Relaxed structures: MgAgCl3

In MgAgCl3, every Ag atom was replaced by K, Cu or Au. Each began in the structure of MgAgCl3, and the atoms and the lattice relaxed within its symmetry.

MgAgCl3 (R-3), relaxed in PBEsol (VASP):
{"group": "R-3", "cell": {"a": 6.484, "c": 17.718}, "sites": [["Ag", "6c", 0, 0, 0.1317], ["Cl", "18f", 0.0091, 0.6351, 0.9197], ["Mg", "6c", 0, 0, 0.3379]]}

MgKCl3 (R-3), relaxed in HSE06 (VASP):
{"group": "R-3", "cell": {"a": 6.738, "c": 20.709}, "sites": [["Cl", "18f", 0.0053, 0.3929, 0.9303], ["K", "6c", 0, 0, 0.1432], ["Mg", "6c", 0, 0, 0.3365]]}

MgKCl3 (R-3), relaxed in PBEsol (VASP):
{"group": "R-3", "cell": {"a": 6.691, "c": 20.382}, "sites": [["Cl", "18f", 0.0054, 0.3935, 0.9292], ["K", "6c", 0, 0, 0.1431], ["Mg", "6c", 0, 0, 0.3364]]}

MgKCl3 (R-3), relaxed in r2SCAN (VASP):
{"group": "R-3", "cell": {"a": 6.7, "c": 20.562}, "sites": [["Cl", "18f", 0.0048, 0.39, 0.93], ["K", "6c", 0, 0, 0.145], ["Mg", "6c", 0, 0, 0.3365]]}

MgCuCl3 (R-3), relaxed in PBEsol (VASP):
{"group": "R-3", "cell": {"a": 6.298, "c": 18.435}, "sites": [["Cl", "18f", 0.0014, 0.6477, 0.9218], ["Cu", "6c", 0, 0, 0.0696], ["Mg", "6c", 0, 0, 0.334]]}

MgCuCl3 (R-3), relaxed in r2SCAN (VASP) (doubtful: it relaxed to a cell whose proportions differ from the given one's by over 8%):
{"group": "R-3", "cell": {"a": 6.352, "c": 18.142}, "sites": [["Cl", "18f", 0.0019, 0.3552, 0.9211], ["Cu", "6c", 0, 0, 0.0717], ["Mg", "6c", 0, 0, 0.3342]]}

MgAuCl3 (R-3), unstable to distortion according to a learned potential, relaxed in PBEsol (VASP):
{"group": "R-3", "cell": {"a": 6.483, "c": 18.368}, "sites": [["Au", "6c", 0, 0, 0.0769], ["Cl", "18f", 0.0018, 0.3782, 0.92], ["Mg", "6c", 0, 0, 0.334]]}

MgAuCl3 (R-3), unstable to distortion according to a learned potential, relaxed in r2SCAN (VASP) (doubtful: it relaxed to a cell whose proportions differ from the given one's by over 8%):
{"group": "R-3", "cell": {"a": 6.553, "c": 18.191}, "sites": [["Au", "6c", 0, 0, 0.079], ["Cl", "18f", 0.0022, 0.6222, 0.9199], ["Mg", "6c", 0, 0, 0.3343]]}

MgAuCl3 (R-3), held on the lattice of MgAgCl3, relaxed in HSE06 (VASP):
{"group": "R-3", "cell": {"a": 6.552, "c": 18.341}, "sites": [["Au", "6c", 0, 0, 0.0799], ["Cl", "18f", 0.0017, 0.3784, 0.9212], ["Mg", "6c", 0, 0, 0.3342]]}

MgAuCl3 (R-3), held on the lattice of MgAgCl3, relaxed in PBEsol (VASP):
{"group": "R-3", "cell": {"a": 6.485, "c": 17.714}, "sites": [["Au", "6c", 0, 0, 0.0797], ["Cl", "18f", 0.0025, 0.3783, 0.9177], ["Mg", "6c", 0, 0, 0.3344]]}

MgAuCl3 (R-3), held on the lattice of MgAgCl3, relaxed in r2SCAN (VASP):
{"group": "R-3", "cell": {"a": 6.51, "c": 18.146}, "sites": [["Au", "6c", 0, 0, 0.0793], ["Cl", "18f", 0.0021, 0.3814, 0.9193], ["Mg", "6c", 0, 0, 0.3342]]}
